Relaxed structures from a DFT study of the etch step (*Si)3SiCl + HCl(g) → (*Si)2SiCl2 + *SiH (HCl breaking the Si-Si back bond) on Si(111), with one H on each top Si atom

They can include metastable forms and reference structures, such as a clean host or a free molecule. Learned potentials proposed many of the starting structures, and made any amorphous part.

A slab (Cl2H18Si54), relaxed in r2SCAN+rVV10 with the first 27 atoms held:
74
Lattice="11.531 0 0 -5.7655 9.9861 0 0 0 25" pbc="T T F"
H 1.922 1.11 6
H 5.765 1.11 6
H 9.609 1.11 6
H 0 4.438 6
H 3.844 4.438 6
H 7.687 4.438 6
H -1.922 7.767 6
H 1.922 7.767 6
H 5.766 7.767 6
Si 1.922 1.11 7.496
Si 5.765 1.11 7.496
Si 9.609 1.11 7.496
Si 0 4.438 7.496
Si 3.844 4.438 7.496
Si 7.687 4.438 7.496
Si -1.922 7.767 7.496
Si 1.922 7.767 7.496
Si 5.766 7.767 7.496
Si 0 0 8.28
Si 3.844 0 8.28
Si 7.687 0 8.28
Si -1.922 3.329 8.28
Si 1.922 3.329 8.28
Si 5.766 3.329 8.28
Si -3.844 6.657 8.28
Si 0 6.657 8.28
Si 3.844 6.657 8.28
Si 7.688 0.001 10.631
Si 11.529 0 10.63
Si -1.922 3.329 10.63
Si 1.92 3.327 10.629
Si 5.769 3.329 10.628
Si -3.841 6.661 10.629
Si -0.003 6.659 10.628
Si 3.843 6.662 10.629
Si -1.921 9.985 10.628
Si -0.001 2.22 11.42
Si 3.845 2.22 11.409
Si 7.689 2.219 11.421
Si -1.922 5.546 11.422
Si 1.922 5.548 11.409
Si 5.766 5.548 11.41
Si -3.844 8.879 11.42
Si 0.001 8.877 11.418
Si 3.844 8.879 11.423
Si 0 2.218 13.772
Si 3.845 2.208 13.761
Si 7.691 2.22 13.772
Si -1.921 5.549 13.774
Si 1.909 5.558 13.761
Si 5.78 5.559 13.762
Si -3.842 8.879 13.77
Si 0 8.88 13.769
Si 3.842 8.876 13.777
Si 1.922 1.111 14.54
Si 5.77 1.111 14.538
Si 9.611 1.109 14.541
Si 0 4.435 14.54
Si 3.845 4.442 14.471
Si 7.69 4.437 14.541
Si -1.92 7.77 14.537
Si 1.918 7.771 14.539
Si 5.768 7.773 14.539
H 1.928 1.11 16.034
H 5.762 1.111 16.032
H 9.612 1.109 16.035
H 0.007 4.444 16.034
H 7.685 4.443 16.036
H -1.917 7.771 16.032
H 1.903 7.759 16.031
H 5.781 7.764 16.032
Cl 3.851 4.418 16.578
H 3.852 6.558 17.716
Cl 3.848 7.599 18.475

A slab (Cl2H18Si54), relaxed in r2SCAN+rVV10 with the first 27 atoms held:
74
Lattice="11.531 0 0 -5.7655 9.9861 0 0 0 25" pbc="T T F"
H 1.922 1.11 6
H 5.765 1.11 6
H 9.609 1.11 6
H 0 4.438 6
H 3.844 4.438 6
H 7.687 4.438 6
H -1.922 7.767 6
H 1.922 7.767 6
H 5.766 7.767 6
Si 1.922 1.11 7.496
Si 5.765 1.11 7.496
Si 9.609 1.11 7.496
Si 0 4.438 7.496
Si 3.844 4.438 7.496
Si 7.687 4.438 7.496
Si -1.922 7.767 7.496
Si 1.922 7.767 7.496
Si 5.766 7.767 7.496
Si 0 0 8.28
Si 3.844 0 8.28
Si 7.687 0 8.28
Si -1.922 3.329 8.28
Si 1.922 3.329 8.28
Si 5.766 3.329 8.28
Si -3.844 6.657 8.28
Si 0 6.657 8.28
Si 3.844 6.657 8.28
Si 0.001 0 10.63
Si 7.688 0 10.63
Si -1.921 3.33 10.628
Si 1.921 3.327 10.629
Si 5.768 3.327 10.629
Si -3.84 6.659 10.629
Si -0.002 6.659 10.629
Si 3.844 6.66 10.629
Si -1.921 9.984 10.63
Si 0 2.219 11.416
Si 3.845 2.219 11.415
Si 7.691 2.219 11.414
Si -1.921 5.547 11.42
Si 1.922 5.548 11.409
Si 5.768 5.548 11.409
Si -3.843 8.877 11.421
Si 0.002 8.877 11.42
Si 3.845 8.877 11.419
Si 0 2.219 13.766
Si 3.846 2.199 13.771
Si 7.691 2.219 13.763
Si -1.92 5.549 13.773
Si 1.91 5.554 13.761
Si 5.781 5.554 13.762
Si -3.842 8.875 13.773
Si 0.002 8.875 13.772
Si 3.845 8.876 13.771
Si 1.915 1.108 14.539
Si 5.779 1.107 14.537
Si 9.611 1.11 14.532
Si 0 4.434 14.536
Si 3.845 4.437 14.472
Si 7.693 4.433 14.536
Si -1.92 7.768 14.538
Si 1.925 7.769 14.538
Si 5.766 7.769 14.539
H 1.907 1.107 16.031
H 5.789 1.108 16.03
H 9.609 1.112 16.027
H 0.006 4.436 16.03
H 7.685 4.431 16.03
H -1.919 7.768 16.033
H 1.922 7.762 16.032
H 5.769 7.762 16.033
Cl 3.845 4.473 16.581
H 3.841 2.353 17.718
Cl 3.871 1.295 18.453

A slab (Cl2H18Si54), relaxed in r2SCAN+rVV10 with the first 27 atoms held:
74
Lattice="11.531 0 0 -5.7655 9.9861 0 0 0 25" pbc="T T F"
H 1.922 1.11 6
H 5.765 1.11 6
H 9.609 1.11 6
H 0 4.438 6
H 3.844 4.438 6
H 7.687 4.438 6
H -1.922 7.767 6
H 1.922 7.767 6
H 5.766 7.767 6
Si 1.922 1.11 7.496
Si 5.765 1.11 7.496
Si 9.609 1.11 7.496
Si 0 4.438 7.496
Si 3.844 4.438 7.496
Si 7.687 4.438 7.496
Si -1.922 7.767 7.496
Si 1.922 7.767 7.496
Si 5.766 7.767 7.496
Si 0 0 8.28
Si 3.844 0 8.28
Si 7.687 0 8.28
Si -1.922 3.329 8.28
Si 1.922 3.329 8.28
Si 5.766 3.329 8.28
Si -3.844 6.657 8.28
Si 0 6.657 8.28
Si 3.844 6.657 8.28
Si 7.689 -0.001 10.631
Si 11.53 -0.001 10.631
Si -1.921 3.328 10.63
Si 1.92 3.327 10.629
Si 5.768 3.327 10.629
Si -3.841 6.659 10.629
Si -0.003 6.659 10.629
Si 3.844 6.66 10.629
Si -1.922 9.984 10.627
Si 0 2.218 11.42
Si 3.844 2.219 11.41
Si 7.689 2.218 11.42
Si -1.921 5.546 11.419
Si 1.922 5.547 11.409
Si 5.767 5.547 11.408
Si -3.843 8.878 11.417
Si 0.001 8.877 11.416
Si 3.845 8.876 11.424
Si -0.001 2.217 13.772
Si 3.845 2.205 13.763
Si 7.69 2.217 13.772
Si -1.921 5.548 13.772
Si 1.909 5.556 13.76
Si 5.781 5.556 13.76
Si -3.841 8.877 13.767
Si -0.001 8.877 13.767
Si 3.845 8.874 13.779
Si 1.92 1.109 14.538
Si 5.77 1.108 14.537
Si 9.611 1.107 14.541
Si -0.001 4.434 14.538
Si 3.845 4.441 14.472
Si 7.691 4.434 14.537
Si -1.921 7.767 14.533
Si 1.919 7.769 14.536
Si 5.771 7.77 14.537
H 1.928 1.106 16.032
H 5.764 1.105 16.031
H 9.611 1.11 16.035
H 0.005 4.442 16.032
H 7.687 4.442 16.031
H -1.92 7.769 16.028
H 1.9 7.76 16.029
H 5.791 7.76 16.029
Cl 3.845 4.418 16.58
H 3.839 6.582 17.7
Cl 3.848 7.647 18.425

A slab (Cl2H18Si54), relaxed in r2SCAN+rVV10 with the first 27 atoms held:
74
Lattice="11.531 0 0 -5.7655 9.9861 0 0 0 25" pbc="T T F"
H 1.922 1.11 6
H 5.766 1.11 6
H 9.609 1.11 6
H 0 4.438 6
H 3.844 4.438 6
H 7.687 4.438 6
H -1.922 7.767 6
H 1.922 7.767 6
H 5.766 7.767 6
Si 1.922 1.11 7.496
Si 5.766 1.11 7.496
Si 9.609 1.11 7.496
Si 0 4.438 7.496
Si 3.844 4.438 7.496
Si 7.687 4.438 7.496
Si -1.922 7.767 7.496
Si 1.922 7.767 7.496
Si 5.766 7.767 7.496
Si 0 0 8.28
Si 3.844 0 8.28
Si 7.687 0 8.28
Si -1.922 3.329 8.28
Si 1.922 3.329 8.28
Si 5.766 3.329 8.28
Si -3.844 6.658 8.28
Si 0 6.658 8.28
Si 3.844 6.658 8.28
Si 3.834 0.039 10.647
Si 7.703 0 10.626
Si -1.914 3.315 10.626
Si 1.931 3.332 10.636
Si 3.846 6.649 10.636
Si 7.649 6.647 10.647
Si -0.045 6.683 10.573
Si -5.756 9.981 10.629
Si 5.774 3.324 10.654
Si 1.864 5.582 11.306
Si 0.015 2.212 11.417
Si 7.701 2.211 11.438
Si -1.93 5.547 11.354
Si -3.836 8.872 11.425
Si -0.003 8.885 11.355
Si 3.857 8.867 11.417
Si 3.856 2.259 11.514
Si 5.737 5.518 11.514
Si 1.85 5.59 13.617
Si -1.847 5.541 13.673
Si 0.043 8.816 13.673
Si 0.045 2.193 13.769
Si 7.733 2.193 13.795
H 3.146 4.843 13.771
Si -3.808 8.856 13.778
Si 3.889 8.851 13.769
Si 3.918 2.159 13.917
Si 5.855 5.514 13.917
Si 5.852 0.977 14.532
Si 9.659 1.081 14.538
Si 0.033 4.42 14.487
Si 7.846 4.429 14.532
Si -1.868 7.736 14.489
Si 1.954 7.748 14.487
Si 1.947 1.077 14.586
Si 5.807 7.762 14.586
Si 4.417 4.108 15.193
H 5.899 0.759 16.003
H 9.662 1.079 16.033
H -0.011 4.495 15.975
H 8.058 4.497 16.003
H -1.828 7.713 15.983
H 1.867 7.748 15.975
H 1.877 1.046 16.078
H 5.799 7.837 16.078
Cl 2.98 4.937 16.463
Cl 5.631 3.406 16.764
